Relaxed structures from a DFT study of OCCHCO adsorbed on Ru(10-11)

They can include metastable forms and reference structures, such as a clean host or a free molecule. Learned potentials proposed many of the starting structures, and made any amorphous part.

A slab (C3HO2Ru56), relaxed in rev-vdW-DF2 with the first 28 atoms held:
62
Lattice="9.7555 0 0 -4.8777 9.4871 0 0 0 22.5" pbc="T T F"
Ru 3.493 0 6
Ru 8.371 1.355 6
Ru 3.493 2.711 6
Ru -1.385 4.066 6
Ru 3.493 5.421 6
Ru -1.385 6.777 6
Ru 3.493 8.132 6
Ru 0.866 0 6.343
Ru 5.743 1.355 6.343
Ru 0.866 2.711 6.343
Ru 5.744 4.066 6.343
Ru 0.866 5.421 6.343
Ru 5.744 6.777 6.343
Ru 0.866 8.132 6.343
Ru 7.241 0 8.058
Ru 2.363 1.355 8.058
Ru 7.241 2.711 8.058
Ru 2.363 4.066 8.058
Ru -2.515 5.421 8.058
Ru 2.363 6.777 8.058
Ru -2.515 8.132 8.058
Ru 4.614 0 8.401
Ru -0.264 1.355 8.401
Ru 4.614 2.711 8.401
Ru -0.264 4.066 8.401
Ru 4.614 5.421 8.401
Ru -0.264 6.777 8.401
Ru 4.614 8.132 8.401
Ru 1.239 5.432 10.114
Ru 6.099 6.782 10.146
Ru 1.221 8.141 10.146
Ru 6.111 1.363 10.151
Ru 1.236 2.73 10.179
Ru 6.125 4.069 10.156
Ru -3.639 9.481 10.165
Ru 3.489 4.11 10.421
Ru 8.371 0.021 10.499
Ru 3.456 1.345 10.48
Ru 8.358 2.709 10.482
Ru -1.396 5.411 10.489
Ru 3.471 6.792 10.484
Ru -1.405 8.126 10.483
Ru 5.041 0.001 12.128
Ru 4.971 2.734 12.117
Ru 4.981 5.413 12.126
Ru 0.135 6.787 12.14
Ru 5.018 8.109 12.135
Ru 0.125 1.316 12.2
Ru 0.108 4.057 12.234
Ru 2.324 5.397 12.411
Ru -2.545 6.757 12.415
Ru 2.343 8.119 12.419
Ru 7.194 1.306 12.487
Ru 2.417 2.725 12.507
Ru 7.199 4.171 12.496
Ru -2.434 9.419 12.518
C -0.568 2.787 13.688
O 7.835 2.779 13.909
C 1.568 1.621 14.011
C 0.199 1.811 14.398
O 2.261 0.609 14.463
H -0.268 1.158 15.146

A slab (C3HO2Ru56), relaxed in rev-vdW-DF2 with the first 28 atoms held:
62
Lattice="9.7555 0 0 -4.8777 9.4871 0 0 0 22.5" pbc="T T F"
Ru 3.493 0 6
Ru 8.371 1.355 6
Ru 3.493 2.711 6
Ru -1.385 4.066 6
Ru 3.493 5.421 6
Ru -1.385 6.777 6
Ru 3.493 8.132 6
Ru 0.866 0 6.343
Ru 5.743 1.355 6.343
Ru 0.866 2.711 6.343
Ru 5.744 4.066 6.343
Ru 0.866 5.421 6.343
Ru 5.744 6.777 6.343
Ru 0.866 8.132 6.343
Ru 7.241 0 8.058
Ru 2.363 1.355 8.058
Ru 7.241 2.711 8.058
Ru 2.363 4.066 8.058
Ru -2.515 5.421 8.058
Ru 2.363 6.777 8.058
Ru -2.515 8.132 8.058
Ru 4.614 0 8.401
Ru -0.264 1.355 8.401
Ru 4.614 2.711 8.401
Ru -0.264 4.066 8.401
Ru 4.614 5.421 8.401
Ru -0.264 6.777 8.401
Ru 4.614 8.132 8.401
Ru 6.098 1.359 10.142
Ru 6.088 4.073 10.146
Ru 1.212 5.427 10.146
Ru 1.221 8.141 10.141
Ru 1.229 0.007 10.15
Ru 1.228 2.728 10.172
Ru 6.106 6.774 10.173
Ru 8.372 0.006 10.474
Ru 3.468 1.377 10.492
Ru -1.398 2.725 10.481
Ru 3.47 4.074 10.499
Ru -1.407 5.423 10.497
Ru 3.479 6.773 10.483
Ru -1.409 8.123 10.489
Ru 5.003 0.002 12.141
Ru 5.003 2.708 12.142
Ru 0.122 6.788 12.144
Ru 0.123 1.355 12.156
Ru 0.112 4.115 12.158
Ru 4.996 5.385 12.156
Ru 4.998 8.147 12.155
Ru 7.208 1.348 12.408
Ru 7.215 4.029 12.415
Ru 2.338 5.472 12.414
Ru 2.33 8.156 12.409
Ru 2.418 0.006 12.462
Ru 2.386 2.765 12.5
Ru -2.488 6.736 12.506
C 1.148 1.246 13.935
C -3.732 8.257 13.935
O 1.582 2.399 14.38
O -3.301 7.103 14.381
C 1.541 0.008 14.549
H 2.182 0.007 15.441

A slab (C3HO2Ru56), relaxed in rev-vdW-DF2 with the first 28 atoms held:
62
Lattice="9.7555 0 0 -4.8777 9.4871 0 0 0 22.5" pbc="T T F"
Ru 3.493 0 6
Ru 8.371 1.355 6
Ru 3.493 2.711 6
Ru -1.385 4.066 6
Ru 3.493 5.421 6
Ru -1.385 6.777 6
Ru 3.493 8.132 6
Ru 0.866 0 6.343
Ru 5.743 1.355 6.343
Ru 0.866 2.711 6.343
Ru 5.744 4.066 6.343
Ru 0.866 5.421 6.343
Ru 5.744 6.777 6.343
Ru 0.866 8.132 6.343
Ru 7.241 0 8.058
Ru 2.363 1.355 8.058
Ru 7.241 2.711 8.058
Ru 2.363 4.066 8.058
Ru -2.515 5.421 8.058
Ru 2.363 6.777 8.058
Ru -2.515 8.132 8.058
Ru 4.614 0 8.401
Ru -0.264 1.355 8.401
Ru 4.614 2.711 8.401
Ru -0.264 4.066 8.401
Ru 4.614 5.421 8.401
Ru -0.264 6.777 8.401
Ru 4.614 8.132 8.401
Ru 6.099 1.355 10.12
Ru 1.222 5.434 10.121
Ru 1.229 8.138 10.129
Ru 1.219 0.001 10.158
Ru 1.218 2.718 10.154
Ru 6.096 4.071 10.155
Ru 6.098 6.789 10.158
Ru 8.349 0.001 10.481
Ru 3.462 1.361 10.479
Ru 8.341 2.716 10.484
Ru 3.462 4.068 10.48
Ru -1.412 5.427 10.476
Ru 3.468 6.784 10.48
Ru -1.409 8.138 10.473
Ru 5.029 2.708 12.13
Ru 0.15 4.081 12.129
Ru 0.143 6.795 12.133
Ru 0.147 9.477 12.132
Ru 0.145 1.391 12.165
Ru 5.024 5.396 12.162
Ru 5.031 8.138 12.267
Ru 2.401 0.018 12.438
Ru 2.363 2.704 12.417
Ru 7.244 4.082 12.418
Ru -2.48 6.77 12.436
Ru 7.153 1.411 12.507
Ru 2.279 5.379 12.505
Ru 2.394 8.138 12.553
C 3.781 7.043 13.707
C 3.781 9.228 13.707
O 8.711 1.046 13.948
O 3.834 5.739 13.951
C 4.338 8.136 14.447
H 4.943 8.135 15.36

A slab (C3HO2Ru56), relaxed in rev-vdW-DF2 with the first 28 atoms held:
62
Lattice="9.7555 0 0 -4.8777 9.4871 0 0 0 22.5" pbc="T T F"
Ru 3.493 0 6
Ru 8.371 1.355 6
Ru 3.493 2.711 6
Ru -1.385 4.066 6
Ru 3.493 5.421 6
Ru -1.385 6.777 6
Ru 3.493 8.132 6
Ru 0.866 0 6.343
Ru 5.743 1.355 6.343
Ru 0.866 2.711 6.343
Ru 5.744 4.066 6.343
Ru 0.866 5.421 6.343
Ru 5.744 6.777 6.343
Ru 0.866 8.132 6.343
Ru 7.241 0 8.058
Ru 2.363 1.355 8.058
Ru 7.241 2.711 8.058
Ru 2.363 4.066 8.058
Ru -2.515 5.421 8.058
Ru 2.363 6.777 8.058
Ru -2.515 8.132 8.058
Ru 4.614 0 8.401
Ru -0.264 1.355 8.401
Ru 4.614 2.711 8.401
Ru -0.264 4.066 8.401
Ru 4.614 5.421 8.401
Ru -0.264 6.777 8.401
Ru 4.614 8.132 8.401
Ru 1.239 0.011 10.114
Ru 6.099 1.361 10.146
Ru 1.221 2.72 10.146
Ru 6.117 4.06 10.166
Ru 1.234 5.429 10.151
Ru 6.113 6.796 10.179
Ru 1.247 8.135 10.157
Ru -1.389 8.176 10.42
Ru 3.472 1.371 10.484
Ru 8.351 2.705 10.483
Ru 3.493 4.088 10.5
Ru -1.421 5.412 10.48
Ru 3.481 6.775 10.482
Ru 3.482 9.478 10.489
Ru 0.136 1.366 12.14
Ru 5.018 2.689 12.135
Ru 0.164 4.068 12.128
Ru 0.094 6.801 12.116
Ru 0.104 9.48 12.126
Ru 5.003 5.383 12.202
Ru 4.986 8.124 12.234
Ru 7.21 1.336 12.414
Ru 2.343 2.698 12.419
Ru -2.553 9.464 12.411
Ru 7.323 3.998 12.519
Ru 2.317 5.373 12.487
Ru -2.461 6.792 12.507
Ru 2.322 8.238 12.497
C 4.311 6.854 13.689
O 2.958 6.845 13.909
C 6.447 5.69 14.012
C 5.079 5.881 14.4
O 7.139 4.678 14.464
H 4.615 5.229 15.151

A slab (C3HO2Ru56), relaxed in rev-vdW-DF2 with the first 28 atoms held:
62
Lattice="9.7555 0 0 -4.8777 9.4871 0 0 0 22.5" pbc="T T F"
Ru 3.493 0 6
Ru 8.371 1.355 6
Ru 3.493 2.711 6
Ru -1.385 4.066 6
Ru 3.493 5.421 6
Ru -1.385 6.777 6
Ru 3.493 8.132 6
Ru 0.866 0 6.343
Ru 5.743 1.355 6.343
Ru 0.866 2.711 6.343
Ru 5.744 4.066 6.343
Ru 0.866 5.421 6.343
Ru 5.744 6.777 6.343
Ru 0.866 8.132 6.343
Ru 7.241 0 8.058
Ru 2.363 1.355 8.058
Ru 7.241 2.711 8.058
Ru 2.363 4.066 8.058
Ru -2.515 5.421 8.058
Ru 2.363 6.777 8.058
Ru -2.515 8.132 8.058
Ru 4.614 0 8.401
Ru -0.264 1.355 8.401
Ru 4.614 2.711 8.401
Ru -0.264 4.066 8.401
Ru 4.614 5.421 8.401
Ru -0.264 6.777 8.401
Ru 4.614 8.132 8.401
Ru 6.124 4.061 10.104
Ru 1.228 5.433 10.117
Ru 1.229 8.137 10.132
Ru 1.22 0.008 10.156
Ru 6.102 1.361 10.152
Ru 1.238 2.728 10.187
Ru 6.108 6.78 10.159
Ru 3.454 1.373 10.5
Ru -1.382 2.701 10.478
Ru 3.483 4.09 10.484
Ru -1.402 5.428 10.467
Ru 3.468 6.796 10.469
Ru -1.405 8.151 10.479
Ru 3.482 9.481 10.506
Ru 5.039 0.01 12.142
Ru 0.129 1.362 12.146
Ru 5.038 2.716 12.133
Ru 0.081 4.071 12.139
Ru 0.133 6.788 12.132
Ru 5.014 5.452 12.189
Ru 5.019 8.132 12.195
Ru 7.223 1.386 12.426
Ru 7.216 4.084 12.406
Ru -2.469 6.777 12.438
Ru -2.524 9.472 12.418
Ru 2.283 5.437 12.479
Ru 2.335 8.167 12.515
Ru 2.415 2.678 12.556
C 3.888 6.162 13.717
O 3.878 7.516 13.91
C 2.759 4.024 14.129
C 3.158 5.303 14.605
O 2.172 3.049 14.673
H 2.729 5.671 15.545
